Relaxed crystal structures

NaSbO3 (R-3), relaxed in r2SCANh:
{"group": "R-3", "cell": {"a": 5.293, "c": 15.87}, "sites": [["Na", "6c", 0, 0, 0.1397], ["Sb", "6c", 0, 0, 0.3392], ["O", "18f", 0.01, 0.388, 0.9299]]}

AgBiO3 (R-3), relaxed in r2SCANh:
{"group": "R-3", "cell": {"a": 5.635, "c": 16.042}, "sites": [["Ag", "6c", 0, 0, 0.1323], ["Bi", "6c", 0, 0, 0.3411], ["O", "18f", 0.0127, 0.3877, 0.9267]]}
